Relaxed structures: P42/mnm MgF2(110) on R3m GeTe(11-20)

4 cells of MgF2(110) on 3 of GeTe(11-20), with [001] along [2-201]; the film is strained by +1.9% and −2.8% in the plane and +0.4% along its normal. The learned potential PET-MAD placed the film on the substrate, for up to three pairs of terminations. DFT then relaxed up to 6 Å on each side of the interface, with the rest of the substrate held and the rest of the film rigid, and the same atoms of each slab alone.

The strained slab of P42/mnm MgF2(110) alone (96 F and 48 Mg atoms), relaxed in r2SCAN+rVV10:
144
Lattice="0.281 6.0019 0 -12.9585 0 0 0 0 32" pbc="T T F"
F -10.086 0.144 6.515
F -3.605 0.144 6.515
F -9.945 3.145 6.515
F -3.464 3.145 6.515
F -12.024 1.614 7.73
Mg -10.011 1.644 7.658
F -5.544 1.614 7.732
Mg -3.531 1.645 7.658
F -7.998 1.675 7.722
F -1.518 1.675 7.721
F -11.883 4.615 7.73
Mg -9.87 4.645 7.658
F -5.404 4.615 7.732
Mg -3.391 4.645 7.658
F -7.857 4.676 7.722
F -1.378 4.676 7.721
Mg -6.842 0.144 7.927
Mg -0.363 0.144 7.927
Mg -6.701 3.145 7.927
Mg -0.222 3.145 7.927
F -10.077 0.144 9.086
F -3.6 0.144 9.086
F -9.936 3.144 9.086
F -3.459 3.145 9.086
F -6.844 0.144 9.841
F -0.366 0.144 9.841
F -6.704 3.145 9.841
F -0.226 3.145 9.841
Mg -10.082 0.144 11.059
Mg -3.603 0.144 11.059
F -8.726 1.612 11.103
Mg -6.773 1.644 11.142
F -2.247 1.612 11.102
Mg -0.294 1.644 11.142
F -11.298 1.676 11.101
F -4.819 1.676 11.099
Mg -9.941 3.145 11.059
Mg -3.462 3.145 11.059
F -8.586 4.613 11.104
Mg -6.633 4.645 11.142
F -2.107 4.613 11.102
Mg -0.153 4.645 11.142
F -11.158 4.677 11.101
F -4.679 4.677 11.099
F -6.843 0.144 12.402
F -0.364 0.144 12.402
F -6.703 3.145 12.402
F -0.223 3.145 12.402
F -10.081 0.144 13.081
F -3.602 0.144 13.081
F -9.941 3.145 13.081
F -3.462 3.145 13.081
Mg -6.841 0.144 14.37
Mg -0.362 0.144 14.37
F -11.97 1.611 14.369
Mg -10.011 1.644 14.37
F -5.49 1.611 14.369
Mg -3.532 1.644 14.37
F -8.053 1.678 14.371
F -1.574 1.678 14.371
Mg -6.701 3.145 14.37
Mg -0.222 3.145 14.37
F -11.829 4.612 14.369
Mg -9.871 4.645 14.37
F -5.35 4.612 14.369
Mg -3.392 4.645 14.37
F -7.912 4.679 14.371
F -1.433 4.679 14.371
F -10.083 0.144 15.659
F -3.603 0.144 15.659
F -9.942 3.145 15.659
F -3.463 3.145 15.659
F -6.842 0.144 16.338
F -0.362 0.144 16.338
F -6.701 3.145 16.338
F -0.222 3.145 16.338
Mg -10.081 0.144 17.627
Mg -3.602 0.144 17.627
F -8.73 1.611 17.626
Mg -6.772 1.644 17.627
F -2.251 1.611 17.626
Mg -0.292 1.644 17.627
F -11.293 1.678 17.628
F -4.813 1.678 17.628
Mg -9.941 3.145 17.627
Mg -3.461 3.145 17.627
F -8.589 4.612 17.626
Mg -6.631 4.645 17.627
F -2.11 4.612 17.626
Mg -0.152 4.645 17.627
F -11.152 4.679 17.628
F -4.673 4.679 17.628
F -6.843 0.144 18.916
F -0.364 0.144 18.916
F -6.703 3.145 18.916
F -0.223 3.145 18.916
F -10.081 0.144 19.595
F -3.602 0.144 19.595
F -9.941 3.145 19.595
F -3.462 3.145 19.595
Mg -6.843 0.144 20.937
Mg -0.364 0.144 20.937
F -11.966 1.613 20.894
Mg -10.013 1.644 20.852
F -5.487 1.613 20.894
Mg -3.534 1.644 20.852
F -8.06 1.675 20.898
F -1.58 1.675 20.898
Mg -6.703 3.145 20.937
Mg -0.223 3.145 20.937
F -11.826 4.614 20.894
Mg -9.872 4.645 20.852
F -5.346 4.614 20.894
Mg -3.393 4.645 20.852
F -7.919 4.676 20.898
F -1.44 4.676 20.898
F -10.081 0.143 22.154
F -3.601 0.143 22.154
F -9.94 3.144 22.154
F -3.461 3.144 22.154
F -6.84 0.145 22.913
F -0.361 0.145 22.913
F -6.7 3.146 22.913
F -0.221 3.146 22.913
Mg -10.081 0.144 24.06
Mg -3.601 0.144 24.06
Mg -9.94 3.145 24.06
Mg -3.461 3.145 24.06
F -8.783 1.614 24.275
Mg -6.771 1.648 24.328
F -2.304 1.614 24.275
Mg -0.292 1.648 24.328
F -11.237 1.675 24.277
F -4.758 1.675 24.277
F -8.643 4.615 24.275
Mg -6.631 4.649 24.328
F -2.163 4.615 24.275
Mg -0.151 4.649 24.328
F -11.097 4.676 24.277
F -4.618 4.676 24.277
F -6.846 0.147 25.486
F -0.367 0.147 25.486
F -6.705 3.148 25.486
F -0.226 3.148 25.486
